Relaxed crystal structures

TbNiGe2 (Cmcm), relaxed in PBE:
{"group": "Cmcm", "cell": {"a": 4.125, "b": 16.697, "c": 4.198}, "sites": [["Tb", "4c", 0, 0.1081, 0.25], ["Ni", "4c", 0, 0.3209, 0.25], ["Ge", "4c", 0, 0.4586, 0.25], ["Ge", "4c", 0, 0.7489, 0.25]]}

TbFeSi2 (Cmcm), relaxed in PBE:
{"group": "Cmcm", "cell": {"a": 4.006, "b": 16.586, "c": 3.978}, "sites": [["Tb", "4c", 0, 0.1079, 0.25], ["Si", "4c", 0, 0.3135, 0.25], ["Si", "4c", 0, 0.4622, 0.25], ["Fe", "4c", 0, 0.7487, 0.25]]}

TbMnSi2 (Cmcm), relaxed in PBE:
{"group": "Cmcm", "cell": {"a": 3.947, "b": 17.311, "c": 3.96}, "sites": [["Tb", "4c", 0, 0.1017, 0.25], ["Si", "4c", 0, 0.3245, 0.25], ["Si", "4c", 0, 0.4642, 0.25], ["Mn", "4c", 0, 0.7491, 0.25]]}

TbReSi2 (Cmcm), relaxed in PBE:
{"group": "Cmcm", "cell": {"a": 4.128, "b": 17.061, "c": 4.119}, "sites": [["Tb", "4c", 0, 0.0999, 0.25], ["Si", "4c", 0, 0.3253, 0.25], ["Si", "4c", 0, 0.4669, 0.25], ["Re", "4c", 0, 0.7495, 0.25]]}

TbOsSi2 (Cmcm), no spin, relaxed in PBE:
{"group": "Cmcm", "cell": {"a": 4.175, "b": 16.517, "c": 4.174}, "sites": [["Tb", "4c", 0, 0.1045, 0.25], ["Si", "4c", 0, 0.32, 0.25], ["Si", "4c", 0, 0.4664, 0.25], ["Os", "4c", 0, 0.7489, 0.25]]}

TbCoSi2 (Cmcm), relaxed in PBE:
{"group": "Cmcm", "cell": {"a": 3.942, "b": 16.775, "c": 3.933}, "sites": [["Tb", "4c", 0, 0.1051, 0.25], ["Si", "4c", 0, 0.3176, 0.25], ["Si", "4c", 0, 0.462, 0.25], ["Co", "4c", 0, 0.7493, 0.25]]}

TbBeSi2 (Cmcm), relaxed in PBE:
{"group": "Cmcm", "cell": {"a": 3.95, "b": 17.075, "c": 3.908}, "sites": [["Tb", "4c", 0, 0.1044, 0.25], ["Si", "4c", 0, 0.3215, 0.25], ["Si", "4c", 0, 0.463, 0.25], ["Be", "4c", 0, 0.7506, 0.25]]}

TbCoSi2 (Cmcm), relaxed in PBE:
{"group": "Cmcm", "cell": {"a": 4.039, "b": 16.234, "c": 3.997}, "sites": [["Tb", "4c", 0, 0.1074, 0.25], ["Co", "4c", 0, 0.3203, 0.25], ["Si", "4c", 0, 0.4573, 0.25], ["Si", "4c", 0, 0.75, 0.25]]}

TbFeSi2 (Cmcm), no spin, relaxed in PBE:
{"group": "Cmcm", "cell": {"a": 4.07, "b": 16.49, "c": 3.965}, "sites": [["Tb", "4c", 0, 0.1083, 0.25], ["Fe", "4c", 0, 0.3211, 0.25], ["Si", "4c", 0, 0.4568, 0.25], ["Si", "4c", 0, 0.7509, 0.25]]}

TbCoBeSi (Cmcm), relaxed in PBE:
{"group": "Cmcm", "cell": {"a": 3.85, "b": 16.421, "c": 3.913}, "sites": [["Tb", "4c", 0, 0.1056, 0.25], ["Si", "4c", 0, 0.3251, 0.25], ["Be", "4c", 0, 0.4685, 0.25], ["Co", "4c", 0, 0.7502, 0.25]]}

TbCoBeSi (Cmcm), relaxed in PBE:
{"group": "Cmcm", "cell": {"a": 4.08, "b": 15.089, "c": 3.968}, "sites": [["Tb", "4c", 0, 0.1067, 0.25], ["Co", "4c", 0, 0.2994, 0.25], ["Si", "4c", 0, 0.4511, 0.25], ["Be", "4c", 0, 0.751, 0.25]]}
